Relaxed surfaces of TaCu5Ba4Nd2O14 (Pmm2)

Miller indices refer to the conventional cell with roughly a = 3.9 Å, b = 12.0 Å, c = 7.8 Å. A slab's termination, or an adsorbate's site, needn't be the most stable one. Unless it was free, the lattice is the bulk crystal's, which may come from another functional.

A (010) slab (8 Ba, 10 Cu, 4 Nd, 28 O and 2 Ta atoms), relaxed in r2SCAN with the first 24 atoms held:
52
Lattice="7.7551 0 0 0 7.9172 0 0 0 27.8908" pbc="T T F"
O 0 3.815 12.144
O 3.878 3.815 12.144
O 0 0.146 12.243
O 3.878 0.146 12.243
Ba 1.939 5.758 12.625
Ba 5.816 5.758 12.625
Ba 1.939 1.997 12.726
Ba 5.816 1.997 12.726
Cu 0 7.872 14.63
Cu 3.878 7.872 14.63
Cu 0 3.911 14.695
Cu 3.878 3.911 14.695
O 0 1.943 14.846
O 3.878 1.943 14.846
O 1.939 3.928 14.84
O 5.816 3.928 14.84
O 0 5.885 14.787
O 3.878 5.885 14.787
O 1.939 7.863 14.836
O 5.816 7.863 14.836
Nd 1.939 1.913 16.358
Nd 5.816 1.913 16.358
Nd 1.939 5.916 16.358
Nd 5.816 5.916 16.358
Ba 1.939 1.929 7.957
O 0.195 0.012 8.374
O 3.683 0.012 8.374
Ba 5.816 5.184 8.434
Ba 1.939 5.783 8.441
O 0.227 3.824 8.515
O 3.651 3.824 8.515
Ta 3.935 0.011 10.275
Ta 7.698 0.011 10.275
O 5.816 0.58 10.265
Cu 0.144 3.666 10.344
Cu 3.733 3.666 10.345
O 4.032 6.102 10.342
O 7.6 6.102 10.342
O 1.939 0.474 10.354
O 1.939 3.9 17.738
O 3.894 5.897 17.769
O 7.739 5.897 17.769
O 1.939 7.888 17.77
O 5.816 0.03 17.974
O 3.939 1.934 17.98
O 7.693 1.932 17.98
O 5.817 3.84 17.958
Cu 0.044 3.965 17.999
Cu 3.834 3.965 17.999
Cu 0.042 7.824 18.022
Cu 3.836 7.824 18.022
Ba 5.816 1.954 19.679

A (010) slab (8 Ba, 10 Cu, 4 Nd, 28 O and 2 Ta atoms, net moment 0.9 μB), relaxed in r2SCAN with the first 20 atoms held:
52
Lattice="7.7551 0 0 0 7.9172 0 0 0 25.9861" pbc="T T F"
O 0 1.943 11.14
O 3.878 1.943 11.14
O 1.939 3.928 11.146
O 5.816 3.928 11.146
O 0 5.885 11.199
O 3.878 5.885 11.199
O 1.939 7.863 11.15
O 5.816 7.863 11.15
Cu 0 3.911 11.291
Cu 3.878 3.911 11.291
Cu 0 7.872 11.356
Cu 3.878 7.872 11.356
Ba 1.939 1.997 13.261
Ba 5.816 1.997 13.261
Ba 1.939 5.758 13.361
Ba 5.816 5.758 13.361
O 0 0.146 13.743
O 3.878 0.146 13.743
O 0 3.815 13.842
O 3.878 3.815 13.842
Cu 0 7.872 7.845
Cu 3.878 7.872 7.845
Cu 0 3.917 7.861
Cu 3.878 3.917 7.861
O 0 1.937 8.109
O 3.878 1.937 8.109
O 0 5.894 8.144
O 3.878 5.894 8.144
O 1.939 7.87 8.146
O 5.816 7.87 8.146
O 1.939 3.919 8.168
O 5.816 3.919 8.168
Nd 1.939 1.924 9.466
Nd 5.816 1.924 9.466
Nd 1.939 5.906 9.493
Nd 5.816 5.906 9.493
Ta 0 0.036 15.635
Ta 3.878 0.036 15.635
Cu 0 3.664 15.641
Cu 3.878 3.664 15.641
O 1.939 0.496 15.731
O 5.816 0.496 15.731
O 0 6.135 15.787
O 3.878 6.135 15.787
O 0 3.776 17.505
O 3.878 3.776 17.505
O 0 0.316 17.621
O 3.878 0.316 17.621
Ba 1.939 5.65 17.628
Ba 5.816 5.65 17.628
Ba 1.939 1.958 18.086
Ba 5.816 1.958 18.086

A (001) slab (16 Ba, 20 Cu, 8 Nd, 56 O and 4 Ta atoms), relaxed in r2SCAN with the first 42 atoms held:
104
Lattice="7.7551 0 0 0 12.0908 0 0 0 31.6344" pbc="T T F"
Cu 0 0 13.797
Cu 3.878 0 13.797
O 0 1.831 13.874
O 3.878 1.831 13.874
O 0 10.259 13.874
O 3.878 10.259 13.874
Cu 0 4.382 13.97
Cu 3.878 4.382 13.97
O 1.939 4.528 13.987
O 5.816 4.528 13.987
O 1.939 7.563 13.987
O 5.816 7.563 13.987
Cu 0 7.709 13.97
Cu 3.878 7.709 13.97
Ba 1.939 2.312 15.817
Ba 5.816 2.312 15.817
Ba 1.939 9.779 15.817
Ba 5.816 9.779 15.817
O 0 4.475 15.944
O 3.878 4.475 15.944
O 0 7.616 15.944
O 3.878 7.616 15.944
Nd 1.939 6.045 15.975
Nd 5.816 6.045 15.975
O 0 0 16.121
O 3.878 0 16.121
Ta 0 0 17.926
Ta 3.878 0 17.926
Cu 0 4.317 17.931
Cu 3.878 4.317 17.931
O 1.939 4.523 17.922
O 5.816 4.523 17.922
O 1.939 7.567 17.922
O 5.816 7.567 17.922
Cu 0 7.773 17.931
Cu 3.878 7.773 17.931
O 0 1.93 18.123
O 3.878 1.93 18.123
O 0 10.161 18.123
O 3.878 10.161 18.123
O 1.939 0 18.428
O 5.816 0 18.428
O 0 0 7.955
O 3.878 0 7.955
Ba 1.939 2.458 8.122
O 0.15 4.576 8.101
O 3.728 4.576 8.102
O 4.027 7.515 8.102
O 7.605 7.514 8.101
Ba 5.816 9.632 8.122
Nd 5.816 5.849 8.222
Nd 1.939 6.242 8.222
Ta 0 0 9.737
Ta 3.878 0 9.738
Cu 0.021 4.331 10.009
Cu 3.856 4.332 10.009
Cu 3.899 7.758 10.009
Cu 7.734 7.759 10.009
O 5.816 4.545 10.087
O 1.939 4.579 10.052
O 1.939 7.546 10.087
O 5.816 7.512 10.052
O 0.17 1.898 10.171
O 3.707 1.898 10.173
O 4.048 10.192 10.173
O 7.585 10.192 10.171
O 5.816 0.12 10.304
O 1.939 11.971 10.304
Ba 5.816 2.366 11.831
Ba 1.939 9.725 11.831
Ba 1.938 2.36 12.034
O 0 4.521 12.002
O 3.877 4.521 12.002
Nd 1.939 6.046 12.021
Nd 5.817 6.045 12.021
O 0 7.57 12.002
O 3.878 7.57 12.002
Ba 5.817 9.73 12.034
Ba 5.816 2.473 19.866
O 3.889 4.534 19.855
O 7.743 4.534 19.855
Nd 1.939 6.03 19.901
Nd 5.816 6.061 19.901
O 0.012 7.557 19.855
O 3.866 7.557 19.855
Ba 1.939 9.617 19.866
Ba 1.939 2.403 20.22
Ba 5.816 9.688 20.22
Cu 0 0 21.834
Cu 3.878 0 21.834
O 4.092 1.762 21.814
O 7.541 1.762 21.814
O 0.214 10.329 21.814
O 3.663 10.328 21.814
Cu 0.023 4.599 21.872
O 1.939 4.569 21.85
Cu 3.854 4.599 21.872
Cu 3.901 7.492 21.872
O 5.816 7.521 21.85
Cu 7.732 7.492 21.872
O 5.816 4.419 21.997
O 1.939 7.671 21.997
Ba 5.816 2.35 23.412
Ba 1.939 9.741 23.412

A (011) slab (16 Ba, 20 Cu, 8 Nd, 56 O and 4 Ta atoms, net moment 2.2 μB), relaxed in r2SCAN with the first 34 atoms held:
104
Lattice="7.7551 0 0 0 14.4523 0 0 0 29.0471" pbc="T T F"
Ba 1.939 9.191 12.604
Ba 5.816 9.191 12.604
Cu 0 12.163 12.739
Cu 3.878 12.163 12.739
Ba 1.939 0.752 13.162
Ba 5.816 0.752 13.162
O 1.939 3.755 13.712
O 5.816 3.755 13.712
O 0 7.387 13.72
O 3.878 7.387 13.72
Cu 0 3.587 13.832
Cu 3.878 3.587 13.832
O 0 10.673 13.806
O 3.878 10.673 13.806
Nd 1.939 6.106 14.524
Nd 5.816 6.106 14.524
O 0 13.436 14.683
O 3.878 13.436 14.683
O 0 1.695 15.3
O 3.878 1.695 15.3
Cu 0 8.592 15.284
Cu 3.878 8.592 15.284
O 0 4.857 15.377
O 3.878 4.857 15.377
O 1.939 8.479 15.378
O 5.816 8.479 15.378
Ba 1.939 11.335 15.695
Ba 5.816 11.335 15.695
Ta 0 14.425 16.193
Ta 3.878 14.425 16.193
O 1.939 0.248 16.613
O 5.816 0.248 16.613
Ba 1.939 3.112 16.584
Ba 5.816 3.112 16.584
Nd 1.939 1.749 8.148
O 0.041 8.641 8.071
O 3.836 8.641 8.071
O 1.939 4.039 8.639
Cu 3.927 4.227 8.743
Cu 7.706 4.227 8.743
O 0.193 0.594 8.808
O 3.683 0.592 8.806
O 5.816 4.365 8.778
O 3.945 11.674 8.924
O 7.688 11.674 8.922
Ba 1.939 7.075 9.257
Ba 5.816 7.064 9.252
Ta 3.883 9.872 9.412
Ta 7.75 9.872 9.412
Ba 5.817 13.436 9.442
Ba 1.939 13.005 9.849
O 5.816 9.899 9.875
O 1.939 10.089 9.902
Cu 3.902 1.511 10.459
Cu 7.731 1.513 10.46
O 1.938 1.683 10.484
O 0.045 5.305 10.455
O 3.833 5.305 10.455
O 5.817 1.536 10.624
O 0.042 8.483 10.862
O 3.836 8.483 10.862
Nd 5.816 3.913 11.221
Nd 1.939 3.974 11.296
O 0.034 13.676 11.814
O 3.842 13.68 11.819
Cu 0.003 6.484 11.977
Cu 3.875 6.484 11.977
O 0.006 2.634 12.096
O 3.872 2.634 12.096
O 1.939 6.311 12.096
O 5.816 6.279 12.061
Cu 0 5.859 17.043
O 1.939 5.938 17.046
Cu 3.877 5.858 17.044
O 5.816 5.911 17.02
O 3.892 9.597 16.959
O 7.741 9.597 16.958
O 3.906 12.892 17.365
O 7.727 12.892 17.365
Nd 5.816 8.331 17.785
Nd 1.939 8.417 17.878
O 1.939 10.713 18.421
O 3.906 3.931 18.621
O 7.726 3.929 18.621
O 3.913 6.968 18.602
O 7.719 6.968 18.602
O 5.816 10.558 18.604
Cu 0.018 10.79 18.584
Cu 3.859 10.789 18.584
Cu 0.027 2.261 19.236
Cu 3.851 2.261 19.235
Ba 5.817 13.598 19.235
Ba 1.939 13.249 19.482
O 0.082 0.628 19.724
O 3.796 0.628 19.72
Ba 1.938 5.313 19.669
Ba 5.816 5.324 19.684
O 1.939 7.861 20.336
O 4.079 11.661 20.304
O 7.554 11.661 20.304
Cu 0.05 8.034 20.404
Cu 3.827 8.033 20.404
O 5.816 8.153 20.454
Nd 5.816 10.474 20.918

A (120) slab (16 Ba, 20 Cu, 8 Nd, 56 O and 4 Ta atoms, net moment 1 μB), relaxed in r2SCAN with the first 39 atoms held:
104
Lattice="7.9172 0 0 0 14.3641 0 0 0 29.0873" pbc="T T F"
O 0.146 10.646 12.576
O 3.815 10.729 12.629
Cu 7.872 3.634 12.685
Cu 3.911 3.689 12.72
O 1.943 3.816 12.801
O 5.885 3.767 12.77
O 3.928 7.413 12.805
O 7.863 7.417 12.807
Ba 5.758 0.899 13.234
Ba 1.997 0.984 13.288
Cu 3.738 12.271 13.618
O 6.062 12.271 13.618
Ta 7.867 12.271 13.618
Ba 1.997 9.193 13.947
Ba 5.758 9.278 14.001
O 3.928 2.764 14.43
O 7.863 2.761 14.428
O 1.943 6.361 14.434
O 5.885 6.411 14.466
Cu 3.911 6.489 14.516
Cu 7.872 6.543 14.55
O 3.815 13.812 14.606
O 0.146 13.895 14.66
Nd 1.913 4.042 15.249
Nd 5.916 4.042 15.249
O 0.452 11.224 15.249
O 0.146 8.553 15.839
Cu 7.872 1.541 15.948
O 3.815 8.636 15.893
Cu 3.911 1.595 15.983
O 5.885 1.673 16.033
O 1.943 1.723 16.065
O 3.928 5.32 16.069
O 7.863 5.323 16.071
Ba 5.758 13.17 16.498
Ba 1.997 13.255 16.552
Cu 3.738 10.177 16.881
O 6.062 10.177 16.881
Ta 7.867 10.177 16.881
O 1.935 10.614 8.014
O 5.88 10.663 8.063
O 3.913 7.188 8.181
O 7.859 7.201 8.176
Cu 3.901 11.047 8.26
Cu 7.879 10.97 8.252
Nd 1.93 8.314 8.68
Nd 5.886 8.344 8.697
O 7.856 1.353 8.991
O 3.812 12.702 9.417
O 0.056 12.804 9.393
Cu 3.907 5.898 9.485
Cu 7.86 5.904 9.469
O 1.93 5.831 9.561
O 5.879 5.846 9.584
O 3.924 9.644 9.689
O 7.851 9.662 9.69
Ba 1.812 3.04 9.97
Ba 5.876 3.039 10.047
Cu 4.051 14.311 10.144
Ta 7.687 0.06 10.299
Ba 1.94 11.36 10.692
Ba 5.826 11.395 10.728
O 5.876 14.317 10.699
O 3.703 1.589 10.968
O 3.916 4.823 11.109
O 7.856 4.799 11.083
O 1.943 8.423 11.122
O 5.879 8.487 11.185
Cu 3.904 8.624 11.258
Cu 7.874 8.658 11.289
O 0.096 1.607 11.58
Nd 1.92 6.134 11.942
Nd 5.906 6.165 11.958
O 0.481 13.326 12.038
Ba 2.057 7.102 17.132
Ba 5.711 7.267 17.066
O 3.919 0.7 17.645
O 7.868 0.705 17.658
O 5.914 4.345 17.749
O 1.925 4.286 17.759
Cu 3.923 4.345 17.788
Cu 7.88 4.326 17.755
O 3.742 11.723 17.877
O 0.168 11.699 18.023
Nd 1.933 1.846 18.447
O 0.637 9.01 18.445
Nd 5.882 1.853 18.473
O 3.725 6.354 19.286
O 5.861 13.931 19.348
Cu 7.835 13.913 19.326
O 3.967 3.2 19.377
O 7.869 3.314 19.386
Cu 3.899 13.933 19.381
O 1.927 14.065 19.485
O 6.171 8.012 19.587
Ba 5.554 11.011 19.69
Cu 3.588 8.058 19.971
Ba 1.888 11.369 19.987
Ta 7.88 8.34 20.116
Ba 5.899 5.267 20.207
Ba 2.067 4.817 20.407
O 3.615 9.741 20.532
O 0.339 6.619 20.771
O 7.793 9.822 21.158
